Relaxed crystal structures

Zr3NiCu4 (P4/mmm), relaxed in r2SCAN:
{"group": "P4/mmm", "cell": {"a": 3.261, "c": 11.718}, "sites": [["Ni", "1a", 0, 0, 0], ["Zr", "2h", 0.5, 0.5, 0.1334], ["Cu", "2g", 0, 0, 0.2677], ["Cu", "2h", 0.5, 0.5, 0.3673], ["Zr", "1b", 0, 0, 0.5]]}

YNi2Cu3 (P6/mmm), relaxed in r2SCAN:
{"group": "P6/mmm", "cell": {"a": 4.899, "c": 4.007}, "sites": [["Y", "1a", 0, 0, 0], ["Ni", "2c", "1/3", "2/3", 0], ["Cu", "3g", 0.5, 0, 0.5]]}

Sc2NiCu3 (R-3m), relaxed in r2SCAN:
{"group": "R-3m", "cell": {"a": 4.952, "c": 12.194}, "sites": [["Ni", "3a", 0, 0, 0], ["Cu", "9d", 0.5, 0, 0.5], ["Sc", "6c", 0, 0, 0.3734]]}

Zr2Ni2Cu5 (C2/m), relaxed in r2SCAN:
{"group": "C2/m", "cell": {"a": 4.811, "b": 8.172, "c": 6.335, "beta": 104.58}, "sites": [["Zr", "4i", 0.0886, 0, 0.7564], ["Ni", "4f", 0.25, 0.25, 0.5], ["Cu", "2d", 0, 0.5, 0.5], ["Cu", "8j", 0.1185, 0.3355, 0.8458]]}

Zr2Ni2Cu5 (C2/m), relaxed in PBEsol:
{"group": "C2/m", "cell": {"a": 4.788, "b": 8.131, "c": 6.291, "beta": 104.63}, "sites": [["Zr", "4i", 0.0889, 0, 0.7566], ["Ni", "4f", 0.25, 0.25, 0.5], ["Cu", "2d", 0, 0.5, 0.5], ["Cu", "8j", 0.1189, 0.3358, 0.846]]}

CeNi2Cu3 (P6/mmm), relaxed in PBEsol:
{"group": "P6/mmm", "cell": {"a": 4.856, "c": 4.064}, "sites": [["Ce", "1a", 0, 0, 0], ["Ni", "2c", "1/3", "2/3", 0], ["Cu", "3g", 0.5, 0, 0.5]]}

Y2NiCu3 (P21/m), relaxed in PBEsol:
{"group": "P2_1/m", "cell": {"a": 6.726, "b": 4.089, "c": 7.35, "beta": 86.47}, "sites": [["Y", "2e", 0.0045, 0.25, 0.6952], ["Y", "2e", 0.5015, 0.25, 0.792], ["Ni", "2e", 0.2913, 0.25, 0.404], ["Cu", "2e", 0.8089, 0.25, 0.0864], ["Cu", "2e", 0.1961, 0.25, 0.0901], ["Cu", "2e", 0.6808, 0.25, 0.4203]]}

ZrNi2Cu3 (Imm2), relaxed in r2SCAN:
{"group": "Imm2", "cell": {"a": 4.82, "b": 4.745, "c": 6.705}, "sites": [["Zr", "2a", 0, 0, 0], ["Cu", "2b", 0, 0.5, 0.7533], ["Ni", "4c", 0.2482, 0, 0.6321], ["Cu", "4d", 0, 0.2483, 0.3835]]}

YNi2Cu3 (Imm2), relaxed in PBEsol:
{"group": "Imm2", "cell": {"a": 4.883, "b": 4.809, "c": 6.83}, "sites": [["Y", "2a", 0, 0, 0], ["Cu", "2b", 0, 0.5, 0.7518], ["Ni", "4c", 0.2479, 0, 0.6282], ["Cu", "4d", 0, 0.2479, 0.3806]]}

Sc2Ni2Cu5 (C2/m), relaxed in PBEsol:
{"group": "C2/m", "cell": {"a": 4.788, "b": 8.115, "c": 6.251, "beta": 104.55}, "sites": [["Sc", "4i", 0.091, 0, 0.758], ["Ni", "4f", 0.25, 0.25, 0.5], ["Cu", "2d", 0, 0.5, 0.5], ["Cu", "8j", 0.1152, 0.3341, 0.8445]]}

TiNiCu2 (I4/mmm), relaxed in r2SCAN:
{"group": "I4/mmm", "cell": {"a": 3.586, "c": 7.598}, "sites": [["Ti", "2a", 0, 0, 0], ["Ni", "2b", 0, 0, 0.5], ["Cu", "4d", 0, 0.5, 0.25]]}
